Relaxed structures: amorphous Ge35Te50Se15

A learned potential made each cell by melting and quenching, and DFT then relaxed it at 0 K.

A cell of the glass, with its volume free (35 Ge, 15 Se and 50 Te atoms), relaxed in r2SCAN+rVV10:
100
Lattice="14.7969 0 0 0 14.7969 0 0 0 14.7969" pbc="T T T"
Ge 12.93 2.412 0.129
Se 13.362 7.751 0.18
Te 4.711 3.925 0.333
Se 9.645 9.377 0.455
Ge 8.415 4.744 0.923
Se 0.185 2.739 1.193
Ge 3.725 14.58 1.27
Se 10.413 5.934 1.485
Se 2.743 7.443 1.489
Te 10.427 13.36 1.499
Ge 7.919 12.758 1.577
Te 14.139 13.733 1.589
Te 10.945 2.035 1.813
Ge 4.542 5.928 1.976
Te 6.567 7.658 2.131
Te 6.37 0.039 2.266
Te 3.377 2.341 2.26
Ge 13.758 8.633 2.341
Te 1.107 10.162 2.507
Ge 11.885 4.45 2.789
Se 12.129 10.307 2.881
Ge 0.548 0.928 3.02
Te 7.504 3.859 3.252
Ge 13.993 11.771 3.321
Te 14.021 6.367 3.642
Se 7.671 11.438 3.591
Ge 2.937 7.614 3.882
Te 2.691 13.116 3.994
Ge 7.737 6.301 4.08
Se 3.865 5.411 4.215
Te 12.987 0.753 4.335
Te 9.908 7.821 4.414
Ge 6.96 13.511 4.518
Te 4.583 9.499 4.606
Te 8.903 0.301 5.232
Te 10.873 4.118 5.412
Te 4.798 2.111 5.461
Ge 2.245 10.813 5.507
Te 0.903 7.972 5.575
Te 14.133 12.07 5.931
Ge 3.636 14.596 5.903
Ge 13.046 2.654 6.037
Se 0.259 3.948 6.07
Ge 11.9 6.621 6.076
Te 10.322 12.897 6.123
Se 6.84 6.461 6.282
Ge 8.567 8.124 6.725
Te 12.236 9.982 6.708
Te 5.66 13.197 6.873
Te 7.291 10.335 7.107
Te 2.639 6.182 7.186
Te 1.471 0.043 7.27
Ge 4.989 8.877 7.274
Ge 5.541 2.353 8.018
Te 3.519 11.251 7.956
Se 7.782 3.18 8.08
Ge 11.204 14.415 8.158
Te 10.426 7.423 8.338
Te 13.145 1.799 8.532
Ge 0.092 3.823 8.478
Te 0.876 9.825 8.761
Ge 12.02 10.883 9.204
Te 4.28 4.376 9.253
Ge 1.456 7.291 9.257
Se 12.943 13.042 9.266
Ge 2.573 0.721 9.534
Te 13.903 6.074 9.463
Te 5.146 0.342 9.695
Se 9.711 11.136 9.706
Ge 2.059 3.104 9.862
Te 9.176 14.476 10.013
Ge 8.707 2.219 10.094
Te 10.76 3.846 10.456
Te 13.492 9.268 10.692
Te 6.864 8.571 10.906
Te 7.295 5.681 11.321
Te 3.026 6.965 11.273
Te 5.161 11.51 11.33
Te 1.442 13.949 11.302
Ge 13.398 3.148 11.55
Ge 9.052 9.768 11.576
Te 11.035 7.986 11.944
Te 7.008 2.804 12.001
Te 1.538 3.433 12.396
Te 1.962 9.079 12.748
Ge 3.677 13.15 12.658
Te 13.134 0.725 12.938
Ge 10.242 4.884 12.908
Ge 1.18 0.945 13.512
Ge 4.404 9.893 13.484
Se 12.709 4.481 13.633
Te 12.789 11.567 13.612
Ge 10.622 13.166 13.584
Te 4.63 0.566 13.654
Ge 9.125 11.143 13.674
Te 7.037 6.391 14.091
Ge 11.747 9.289 14.18
Te 9.104 2.579 14.294
Se 6.954 11.876 14.389
Te 2.69 11.791 14.627

A cell of the glass, with its volume free (35 Ge, 15 Se and 50 Te atoms), relaxed in r2SCAN+rVV10:
100
Lattice="14.8512 0 0 0 14.8512 0 0 0 14.8512" pbc="T T T"
Ge 11.015 7.518 0.125
Ge 11.069 11.136 0.529
Ge 7.746 5.022 0.685
Te 11.223 0.797 0.906
Te 12.106 5.284 1.156
Te 3.207 11.221 1.237
Ge 13.08 13.874 1.546
Ge 0.626 2.194 1.646
Se 2.843 3.154 1.574
Te 7.375 1.775 1.903
Te 10.157 8.899 2.187
Ge 5.408 0.116 2.294
Ge 14.49 6.183 2.274
Te 14.29 9.691 2.283
Te 0.453 14.665 2.72
Ge 9.355 0.182 2.888
Te 11.429 12.333 2.962
Se 14.496 3.713 3.114
Te 6.234 8.966 3.065
Te 6.292 12.62 3.126
Te 9.165 4.73 3.18
Ge 3.678 9.58 3.232
Se 2.475 7.539 3.547
Ge 12.139 9.81 3.895
Te 3.896 1.139 4.227
Te 5.349 4.968 4.259
Te 10.447 2.177 4.445
Ge 0.482 8.62 4.374
Ge 7.657 2.984 4.797
Se 3.169 11.228 4.901
Ge 6.512 7.204 5.003
Te 13.513 6.879 5.1
Te 9.182 7.185 5.42
Ge 6.625 13.16 5.681
Te 11.835 14.769 5.766
Ge 1.233 10.329 5.946
Te 14.096 1.609 6.101
Te 3.27 5.439 6.124
Te 9.274 10.021 6.134
Te 5.715 0.699 6.236
Te 14.125 12.015 6.247
Te 9.103 13.097 6.588
Te 5.44 7.894 7.27
Se 5.618 11.832 7.377
Ge 1.061 3.264 7.634
Te 7.512 3.946 7.554
Te 11.699 4.506 7.614
Ge 7.069 9.941 7.556
Ge 9.342 5.716 7.722
Ge 13.401 6.487 7.725
Te 2.685 13.895 7.719
Te 3.719 3.45 8.12
Te 2.077 9.333 8.149
Ge 13.957 0.504 8.446
Ge 0.266 13.184 8.362
Te 9.66 1.471 8.508
Te 0.9 5.744 8.576
Te 12.443 8.525 9.029
Ge 8.919 12.844 9.301
Ge 11.735 0.228 9.503
Se 9.151 7.057 9.584
Ge 14.78 9.514 9.617
Se 0.212 2.244 9.789
Te 8.23 10.287 9.983
Se 11.218 12.747 9.966
Te 5.619 0.515 10.118
Ge 3.69 13.601 10.119
Ge 2.633 1.799 10.433
Se 4.269 11.308 10.458
Te 14.782 11.909 10.623
Te 4.367 7.918 10.721
Te 6.43 6.024 10.946
Ge 9.711 2.187 11.046
Ge 7.415 13.827 11.118
Se 0.936 8.18 11.367
Se 11.978 1.538 11.516
Ge 6.376 11.544 11.542
Te 9.33 4.703 11.787
Se 13.105 5.216 11.924
Te 2.029 14.466 11.926
Te 2.436 3.621 12.509
Ge 13.998 7.332 12.719
Ge 4.849 4.981 12.773
Te 8.41 0.673 12.881
Ge 4.471 8.822 13.182
Ge 10.823 13.956 13.452
Se 6.34 10.321 13.581
Te 12.551 9.283 13.72
Se 5.899 3.126 13.872
Te 8.699 7.191 13.919
Te 2.169 9.896 13.924
Te 14.429 1.987 14.101
Ge 13.82 4.526 14.065
Te 13.538 12.698 14.177
Te 9.602 3.45 14.291
Ge 3.768 2.235 14.417
Se 9.216 12.271 14.382
Te 0.884 6.29 14.543
Te 4.805 6.734 14.75
Te 4.074 14.51 14.843

A cell of the glass, with its volume free (35 Ge, 15 Se and 50 Te atoms), relaxed in r2SCAN+rVV10:
100
Lattice="14.8589 0 0 0 14.8589 0 0 0 14.8589" pbc="T T T"
Te 4.963 5.838 0.04
Te 10.258 1.223 0.406
Te 6.687 13.74 0.395
Ge 0.89 7.725 0.534
Se 8.625 6.97 0.65
Ge 0.641 10.187 0.78
Ge 11.354 3.542 1.168
Se 6.561 2.814 1.438
Se 13.832 6.539 1.409
Ge 6.512 7.025 1.748
Se 13.278 10.387 1.791
Ge 7.942 0.88 1.898
Se 6.059 9.33 2.162
Te 13.637 2.723 2.302
Ge 11.822 14.7 2.335
Te 2.543 6.929 2.379
Te 2.335 11.189 2.558
Te 9.854 12.656 2.579
Se 9.873 4.531 2.738
Se 3.681 0.218 2.824
Ge 13.277 8.3 2.884
Ge 3.807 9.087 2.965
Ge 4.981 2.235 3.102
Se 3.195 3.734 3.058
Ge 1.694 1.762 3.368
Se 11.075 7.992 3.767
Te 6.712 5.736 4.008
Te 5.766 12.614 3.964
Ge 8.242 14.383 4.213
Te 0.034 13.409 4.292
Te 13.385 4.236 4.587
Te 10.86 0.894 4.681
Ge 10.863 3.548 4.657
Se 6.027 1.805 5.177
Te 14.604 8.188 5.172
Te 8.206 9.687 5.372
Ge 4.334 14.77 5.371
Ge 6.319 7.781 5.535
Te 3.93 8.815 5.571
Ge 1.446 11.482 5.616
Ge 12.13 8.812 5.737
Te 1.914 1.937 6.087
Ge 6.732 11.821 6.185
Se 9.644 4.725 6.337
Te 11.757 11.311 6.258
Ge 0.573 14.641 6.5
Te 4.14 4.707 6.948
Te 8.701 13.236 7.019
Ge 14.29 11.196 7.238
Te 2.213 13.056 7.788
Te 6.822 6.909 7.913
Te 11.016 7.607 7.881
Ge 8.542 8.888 7.941
Te 13.225 0.151 7.955
Te 9.555 1.273 8.025
Te 13.26 4.092 8.047
Te 5.126 11.069 8.054
Ge 10.625 3.724 8.355
Te 1.801 5.355 8.408
Te 5.293 0.307 8.601
Te 14.744 8.922 8.649
Ge 4.589 2.911 8.828
Ge 0.663 1.715 9.52
Te 13.967 12.772 9.47
Ge 7.494 1.346 9.596
Ge 12.354 9.121 9.645
Te 11.188 11.572 9.724
Ge 6.596 12.575 9.725
Te 6.733 3.787 9.953
Te 9.816 5.418 10.219
Te 8.387 10.288 10.183
Te 3.881 8.61 10.345
Te 2.638 3.663 10.504
Te 13.885 5.235 10.537
Se 1.577 14.705 10.827
Te 4.999 6.258 11.204
Ge 14.066 2.709 11.402
Te 11.588 1.804 11.517
Te 0.793 10.782 11.506
Te 8.252 0.025 11.709
Te 4.943 12.247 11.823
Se 7.275 7.243 11.96
Te 12.103 8.475 12.143
Ge 10.297 3.94 12.325
Ge 2.411 8.917 12.452
Ge 11.399 10.99 12.456
Ge 5.918 14.433 12.806
Ge 1.976 0.697 12.986
Te 4.395 1.756 13.015
Te 1.24 6.647 13.048
Se 8.184 3.539 13.418
Te 9.073 10.738 13.559
Te 12.83 12.86 13.654
Te 0.401 2.631 13.756
Ge 7.366 5.788 13.847
Ge 0.434 11.865 13.82
Te 11.771 5.23 14.027
Se 3.337 9.791 14.339
Ge 9.348 13.146 14.769
Te 2.075 13.666 14.769

A cell of the glass, with its volume free (35 Ge, 15 Se and 50 Te atoms), relaxed in r2SCAN+rVV10:
100
Lattice="14.7212 0 0 0 14.7212 0 0 0 14.7212" pbc="T T T"
Te 3.469 8.014 -0.001
Ge 6.962 1.731 0.382
Te 4.644 12.156 0.547
Te 11.886 12.328 0.706
Te 10.425 6.756 1.309
Ge 14.569 13.34 1.349
Ge 8.16 8.047 1.732
Ge 9.808 4.22 1.764
Ge 14.165 8.725 1.818
Se 13.692 0.876 1.994
Te 7.278 3.897 1.99
Ge 6.802 12.356 2.167
Ge 11.286 0.056 2.353
Se 2.431 5.525 2.519
Te 1.629 10.057 2.527
Ge 0.014 4.547 2.602
Te 12.072 10.272 2.552
Te 5.946 0.134 2.803
Te 5.933 7.205 2.849
Se 8.803 9.667 3.403
Te 11.436 3.106 3.541
Te 13.67 6.828 3.524
Te 2.169 13.555 3.529
Te 3.635 3.537 3.624
Te 14.256 12.182 3.862
Te 8.204 0.29 4.403
Ge 6.666 9.238 4.354
Te 5.432 11.547 4.474
Ge 3.265 6.97 4.567
Te 12.296 13.989 4.801
Te 9.634 6.459 5.232
Te 2.05 9.475 5.339
Te 0.108 2.278 5.553
Ge 1.711 0.12 5.713
Ge 11.027 4.347 5.806
Ge 2.319 3.761 5.872
Se 1.858 6.018 6.287
Se 9.591 11.904 6.254
Ge 7.465 13.016 6.262
Te 4.208 0.622 6.366
Se 6.408 4.153 6.61
Te 13.373 5.194 6.551
Te 14.043 9.148 6.732
Te 6.476 8.425 6.801
Ge 10.148 0.559 6.971
Ge 7.727 6.149 6.95
Te 0.704 13.042 7.475
Ge 3.326 2.619 7.793
Ge 3.521 12.339 7.797
Ge 13.462 2.626 8.018
Te 10.177 3.116 7.953
Se 7.855 0.25 8.069
Ge 8.959 10.562 8.25
Te 11.336 8.845 8.268
Te 3.05 9.59 8.449
Te 6.295 11.609 8.59
Te 12.227 14.52 8.594
Ge 5.19 3.978 8.685
Ge 11.145 6 8.723
Ge 0.627 8.848 8.959
Te 4.603 6.453 9.107
Te 1.29 2.322 9.481
Te 8.391 5.889 9.498
Ge 1.235 14.355 9.712
Se 0.573 6.588 9.834
Ge 7.649 13.426 9.944
Se 9.75 12.308 10.106
Te 3.643 13.615 10.162
Se 14.183 10.26 10.48
Te 8.069 8.498 10.684
Te 5.957 2.548 10.766
Ge 11.79 0.915 10.945
Ge 2.736 6.432 10.888
Ge 10.743 8.525 10.923
Te 9.256 1.484 11.014
Te 13.201 3.045 11.295
Te 11.822 6.228 11.374
Te 4.86 10.105 11.636
Ge 0.189 13.844 12.001
Ge 2.941 8.485 12.213
Ge 8.955 10.981 12.174
Se 2.572 4.536 12.297
Ge 0.747 9.634 12.394
Te 6.493 13.529 12.357
Se 12.548 13.901 12.48
Se 11.195 10.124 12.59
Ge 4.872 3.947 12.73
Te 8.737 5.488 12.748
Ge 8.419 2.873 13.147
Te 6.096 6.144 13.349
Te 1.565 0.879 13.43
Te 1.366 11.928 13.374
Te 8.821 13.136 13.783
Te 13.964 8.068 14.007
Te 13.784 2.033 14.155
Ge 5.276 9.878 14.221
Se 7.595 9.21 14.403
Se 4.598 2.419 14.527
Te 10.611 2.539 14.655
Te 14.298 4.817 14.662

A cell of the glass, with its volume free (35 Ge, 15 Se and 50 Te atoms), relaxed in r2SCAN+rVV10:
100
Lattice="14.677 0 0 0 14.677 0 0 0 14.677" pbc="T T T"
Te 13.993 6.333 0.096
Te 9.659 8.648 0.202
Te 2.889 9.052 0.225
Ge 8.157 14.485 0.411
Te 14.488 2.476 0.493
Te 6.65 10.158 0.52
Te 6.048 5.909 0.776
Se 3.935 2.291 0.946
Te 10.363 4.576 0.952
Ge 1.631 13.547 1.462
Ge 1.862 1.312 1.664
Te 6.011 13.771 1.691
Te 2.296 5.56 2.114
Te 10.09 0.208 2.153
Te 13.913 13.053 2.295
Se 0.237 9.203 2.448
Te 7.324 3.038 2.497
Ge 13.483 5.839 2.65
Te 13.157 3.222 2.821
Ge 5.191 1.438 3.047
Se 11.287 10.914 2.955
Te 3.159 12.419 3.227
Ge 5.562 6.522 3.375
Te 11.284 6.992 3.45
Ge 12.751 9.186 3.545
Ge 0.741 7.086 3.621
Te 4.33 8.821 3.62
Se 1.612 1.64 4.036
Te 3.923 4.595 4.103
Ge 9.542 9.598 4.086
Te 7.714 11.508 4.071
Ge 0.668 11.513 4.241
Ge 9.121 13.661 4.268
Ge 13.834 0.381 4.625
Ge 7.789 4.143 4.804
Te 7.717 6.774 4.758
Ge 2.818 14.442 5.282
Se 7.547 0.466 5.42
Te 14.473 4.53 5.722
Te 11.301 13.388 5.701
Te 10.17 3.563 5.806
Se 13.485 9.681 5.782
Ge 0.623 8.059 6.007
Ge 4.182 8.712 6.239
Se 0.564 13.551 6.196
Se 2.094 9.881 6.605
Te 10.514 6.872 6.666
Te 6.296 3.394 6.832
Te 9.905 9.61 6.93
Te 13.364 2.263 6.962
Te 3.566 6.326 7.044
Te 4.606 12.339 7.006
Ge 6.767 13.789 7.284
Ge 10.076 0.225 7.616
Te 2.868 2.084 7.556
Te 14.328 6.393 7.823
Te 5.864 9.957 7.784
Ge 8.616 3.867 7.943
Ge 0.605 0.705 8.171
Te 12.273 10.322 8.505
Te 8.646 12.663 8.716
Te 8.719 6.361 8.811
Se 6.18 0.686 9.122
Te 12.301 14.633 9.123
Ge 3.763 0.586 9.535
Se 12.578 4.19 9.629
Ge 3.411 6.884 9.589
Te 2.141 13.013 9.926
Te 9.022 2.384 10.057
Te 0.146 10.553 10.305
Ge 11.696 2.135 10.545
Te 1.452 5.405 10.541
Se 5.486 6.099 10.498
Te 10.799 11.137 10.779
Te 3.321 9.156 10.966
Ge 7.694 14.149 11.04
Ge 10.009 5.01 11.19
Te 7.821 9.296 11.21
Te 11.98 7.152 11.513
Te 4 2.257 11.603
Ge 5.594 8.078 11.81
Se 5.763 12.724 11.863
Te 1.28 1.927 12.037
Ge 13.36 4.809 12.014
Ge 13.086 11.326 12.039
Ge 1.204 13.993 12.183
Se 7.914 5.511 12.501
Te 13.37 13.803 12.807
Ge 1.491 7.896 12.865
Ge 7.292 11.224 12.887
Te 2.72 5.517 13.039
Te 11.297 3.078 13.105
Se 7.32 1.527 13.683
Te 9.389 12.591 13.655
Ge 5.022 0.348 13.93
Te 2.552 12.583 13.9
Ge 12.079 8.036 13.974
Se 13.108 10.24 14.143
Ge 5.217 8.172 14.284
Ge 8.712 6.204 14.591

A cell of the glass, with its volume free (35 Ge, 15 Se and 50 Te atoms), relaxed in r2SCAN+rVV10:
100
Lattice="14.7447 0 0 0 14.7447 0 0 0 14.7447" pbc="T T T"
Te 11.913 9.259 0.018
Ge 9.361 0.136 0.097
Te 3.89 14.203 0.158
Te 10.764 6.705 0.45
Se 1.032 8.789 0.503
Te 1.065 2.137 0.796
Te 8.201 3.983 0.755
Ge 6.384 2.293 1.146
Te 3.196 5.545 1.115
Te 10.701 12.953 1.176
Se 7.289 0.083 1.263
Te 2.852 11.835 1.279
Te 12.046 3.207 1.747
Ge 7.242 7.501 1.915
Ge 2.956 0.92 2.173
Ge 9.587 7.318 2.71
Te 6.011 9.652 2.789
Te 4.795 2.365 3.235
Se 5.976 5.85 3.155
Te 10.889 1.176 3.27
Se 9.89 9.626 3.343
Te 13.997 0.347 3.49
Te 0.863 4.353 3.596
Te 13.363 7.644 3.813
Se 14.214 11.209 3.874
Te 1.98 14.179 4.006
Te 2.395 8.112 4.069
Ge 4.936 7.735 4.194
Te 9.805 5.242 4.389
Te 6.039 13.279 4.521
Ge 13.362 13.102 5.016
Te 13.443 3.573 5.182
Te 7.749 0.58 5.32
Ge 12.19 5.883 5.352
Te 10.82 13.039 5.405
Te 2.246 5.751 5.534
Ge 13.397 9.627 5.487
Ge 9 9.768 5.596
Te 10.466 2.483 5.821
Ge 7.143 11.443 6.033
Ge 11.215 10.619 6.367
Ge 5.525 7.971 6.613
Te 6.22 4.194 6.668
Te 4.734 10.491 6.681
Te 8.113 7.828 7.095
Se 14.388 13.568 7.133
Te 0.458 9.568 7.493
Ge 6.423 14.646 7.545
Te 12.11 7.24 7.599
Te 3.374 0.885 7.725
Te 1.985 3.292 7.726
Te 8.114 12.503 8.244
Ge 4.25 4.515 8.345
Te 10.325 4.318 8.388
Ge 13.906 11.621 8.424
Te 3.862 7.117 8.465
Se 11.616 10.983 8.722
Ge 7.752 3.975 8.781
Te 8.056 1.396 9.209
Ge 5.428 12.008 9.226
Te 2.742 10.722 9.543
Se 11.659 0.56 9.599
Ge 9.762 6.944 9.752
Ge 13.555 6.177 9.901
Se 13.492 3.701 9.968
Ge 3.659 1.196 10.33
Ge 11.33 2.819 10.389
Se 14.427 12.442 10.609
Te 7.371 5.702 10.678
Te 4.83 3.551 10.763
Te 5.603 9.806 10.984
Te 9.461 9.528 11.183
Te 5.269 14.12 11.318
Te 1.282 1.286 11.536
Se 11.602 6.512 11.507
Se 14.439 8.711 11.527
Ge 11.536 14.222 11.708
Ge 7.17 1.395 11.759
Ge 12.341 11.802 11.836
Ge 1.707 4.137 11.878
Ge 12.042 8.94 12.062
Te 2.955 7.149 12.24
Te 2.297 11.677 12.156
Se 9.914 3.323 12.343
Te 8.929 13.971 12.379
Ge 7.442 9.295 12.841
Ge 0.457 10.069 13.302
Te 12.823 0.986 13.404
Te 14.302 4.933 13.519
Te 4.458 10.868 13.775
Ge 10.089 11.297 13.85
Ge 1.269 14.591 13.915
Se 4.831 2.189 13.974
Te 6.77 6.981 14.008
Ge 2.841 3.568 14.131
Ge 1.368 6.607 14.235
Te 13.64 11.947 14.205
Ge 10.691 2.229 14.396
Ge 4.206 7.995 14.544
Se 7.889 10.716 14.688
